Relaxed surfaces of CdTe4Bi6 (P3m1)

Miller indices refer to the conventional cell with roughly a = 4.4 Å, c = 22.1 Å. A slab's termination, or an adsorbate's site, needn't be the most stable one. Unless it was free, the lattice is the bulk crystal's, which may come from another functional.

A (0001) slab (6 Bi, 1 Cd and 4 Te atoms), relaxed in r2SCAN+rVV10 with the first 6 atoms held:
11
Lattice="4.4073 0 0 -2.2036 3.8168 0 0 0 33.8987" pbc="T T F"
Bi 0 0 11.472
Bi 0 2.545 13.131
Te 2.204 1.272 15.784
Bi 0 0 17.489
Te 0 2.545 19.579
Cd 0 0 21.281
Bi 0 2.545 7.207
Bi 2.204 1.272 8.864
Te 2.204 1.272 22.9
Bi 0 2.545 24.964
Te 0 0 26.641

A (0001) slab (6 Bi, 1 Cd and 4 Te atoms), relaxed in r2SCAN+rVV10 with the first 6 atoms held:
11
Lattice="4.4073 0 0 -2.2036 3.8168 0 0 0 34.0699" pbc="T T F"
Cd 0 0 12.727
Te 2.204 1.272 14.364
Bi 0 2.545 16.409
Te 0 0 18.115
Bi 0 2.545 20.939
Bi 2.204 1.272 22.601
Te 2.204 1.272 7.25
Bi 0 0 8.927
Te 0 2.545 11.041
Bi 0 0 25.201
Bi 0 2.545 26.859
